Relaxed structures: Li2NaTaS4

Biaxial strain was applied to Li2NaTaS4 in the (001) plane. Positive strain is tensile. Indices refer to the conventional cell of the ordered crystal (P-42m). The atoms and the rest of the lattice relaxed, so that the only stress is the imposed one.

Li2NaTaS4 (P-42m), relaxed in r2SCAN (our DFT code):
{"group": "P-42m", "cell": {"a": 6.084, "c": 6.864}, "sites": [["Li", "2f", 0, 0.5, 0.5], ["Na", "1a", 0, 0, 0], ["S", "4n", 0.2185, 0.2185, 0.686], ["Ta", "1c", 0, 0, 0.5]]}

Li2NaTaS4 (P-42m), relaxed in PBEsol (our DFT code):
{"group": "P-42m", "cell": {"a": 6.04, "c": 6.842}, "sites": [["Li", "2f", 0, 0.5, 0.5], ["Na", "1a", 0, 0, 0], ["S", "4n", 0.22, 0.22, 0.6859], ["Ta", "1c", 0, 0, 0.5]]}

Li2NaTaS4 (P-42m), relaxed in r2SCAN+D3(BJ) (our DFT code):
{"group": "P-42m", "cell": {"a": 5.997, "c": 6.771}, "sites": [["Li", "2f", 0, 0.5, 0.5], ["Na", "1a", 0, 0, 0], ["S", "4n", 0.2216, 0.2216, 0.6884], ["Ta", "1c", 0, 0, 0.5]]}

Li2NaTaS4 (P-42m), relaxed in LDA (SIESTA):
{"group": "P-42m", "cell": {"a": 5.929, "c": 6.675}, "sites": [["Li", "2f", 0, 0.5, 0.5], ["Na", "1a", 0, 0, 0], ["S", "4n", 0.2229, 0.2229, 0.6898], ["Ta", "1c", 0, 0, 0.5]]}

Li2NaTaS4 (P-42m), +1.5% biaxial strain in the (001) plane, relaxed in r2SCAN (our DFT code):
{"group": "P-42m", "cell": {"a": 6.176, "c": 6.853}, "sites": [["Li", "2f", 0, 0.5, 0.5], ["Na", "1a", 0, 0, 0], ["S", "4n", 0.2158, 0.2158, 0.6854], ["Ta", "1c", 0, 0, 0.5]]}

Li2NaTaS4 (P-42m), +1.5% biaxial strain in the (001) plane, relaxed in PBEsol (our DFT code):
{"group": "P-42m", "cell": {"a": 6.131, "c": 6.83}, "sites": [["Li", "2f", 0, 0.5, 0.5], ["Na", "1a", 0, 0, 0], ["S", "4n", 0.2174, 0.2174, 0.6853], ["Ta", "1c", 0, 0, 0.5]]}

Li2NaTaS4 (P-42m), +1.5% biaxial strain in the (001) plane, relaxed in LDA (SIESTA):
{"group": "P-42m", "cell": {"a": 6.019, "c": 6.664}, "sites": [["Li", "2f", 0, 0.5, 0.5], ["Na", "1a", 0, 0, 0], ["S", "4n", 0.2201, 0.2201, 0.6892], ["Ta", "1c", 0, 0, 0.5]]}

Li2NaTaS4 (P-42m), +3% biaxial strain in the (001) plane, relaxed in r2SCAN (our DFT code):
{"group": "P-42m", "cell": {"a": 6.267, "c": 6.843}, "sites": [["Li", "2f", 0, 0.5, 0.5], ["Na", "1a", 0, 0, 0], ["S", "4n", 0.2132, 0.2132, 0.685], ["Ta", "1c", 0, 0, 0.5]]}

Li2NaTaS4 (P-42m), +3% biaxial strain in the (001) plane, relaxed in PBEsol (our DFT code):
{"group": "P-42m", "cell": {"a": 6.222, "c": 6.82}, "sites": [["Li", "2f", 0, 0.5, 0.5], ["Na", "1a", 0, 0, 0], ["S", "4n", 0.2148, 0.2148, 0.6848], ["Ta", "1c", 0, 0, 0.5]]}

Li2NaTaS4 (P-42m), +3% biaxial strain in the (001) plane, relaxed in LDA (SIESTA):
{"group": "P-42m", "cell": {"a": 6.107, "c": 6.655}, "sites": [["Li", "2f", 0, 0.5, 0.5], ["Na", "1a", 0, 0, 0], ["S", "4n", 0.2174, 0.2174, 0.6887], ["Ta", "1c", 0, 0, 0.5]]}

Li2NaTaS4 (P-42m), +4.5% biaxial strain in the (001) plane, relaxed in r2SCAN (our DFT code):
{"group": "P-42m", "cell": {"a": 6.358, "c": 6.833}, "sites": [["Li", "2f", 0, 0.5, 0.5], ["Na", "1a", 0, 0, 0], ["S", "4n", 0.2106, 0.2106, 0.6846], ["Ta", "1c", 0, 0, 0.5]]}

Li2NaTaS4 (P-42m), +4.5% biaxial strain in the (001) plane, relaxed in PBEsol (our DFT code):
{"group": "P-42m", "cell": {"a": 6.312, "c": 6.809}, "sites": [["Li", "2f", 0, 0.5, 0.5], ["Na", "1a", 0, 0, 0], ["S", "4n", 0.2122, 0.2122, 0.6844], ["Ta", "1c", 0, 0, 0.5]]}

Li2NaTaS4 (P-42m), +4.5% biaxial strain in the (001) plane, relaxed in r2SCAN+D3(BJ) (our DFT code):
{"group": "P-42m", "cell": {"a": 6.267, "c": 6.744}, "sites": [["Li", "2f", 0, 0.5, 0.5], ["Na", "1a", 0, 0, 0], ["S", "4n", 0.2138, 0.2138, 0.6866], ["Ta", "1c", 0, 0, 0.5]]}

Li2NaTaS4 (P-42m), +4.5% biaxial strain in the (001) plane, relaxed in LDA (SIESTA):
{"group": "P-42m", "cell": {"a": 6.196, "c": 6.648}, "sites": [["Li", "2f", 0, 0.5, 0.5], ["Na", "1a", 0, 0, 0], ["S", "4n", 0.2148, 0.2148, 0.6882], ["Ta", "1c", 0, 0, 0.5]]}

Li2NaTaS4 (P-42m), +4.5% biaxial strain in the (001) plane, other dimensions held, relaxed in r2SCAN (our DFT code):
{"group": "P-42m", "cell": {"a": 6.358, "c": 6.864}, "sites": [["Li", "2f", 0, 0.5, 0.5], ["Na", "1a", 0, 0, 0], ["S", "4n", 0.2105, 0.2105, 0.684], ["Ta", "1c", 0, 0, 0.5]]}

Li2NaTaS4 (P-42m), +4.5% biaxial strain in the (001) plane, other dimensions held, relaxed in PBEsol (our DFT code):
{"group": "P-42m", "cell": {"a": 6.312, "c": 6.842}, "sites": [["Li", "2f", 0, 0.5, 0.5], ["Na", "1a", 0, 0, 0], ["S", "4n", 0.212, 0.212, 0.6838], ["Ta", "1c", 0, 0, 0.5]]}

Li2NaTaS4 (P-42m), +4.5% biaxial strain in the (001) plane, other dimensions held, relaxed in LDA (SIESTA):
{"group": "P-42m", "cell": {"a": 6.196, "c": 6.675}, "sites": [["Li", "2f", 0, 0.5, 0.5], ["Na", "1a", 0, 0, 0], ["S", "4n", 0.2146, 0.2146, 0.6877], ["Ta", "1c", 0, 0, 0.5]]}
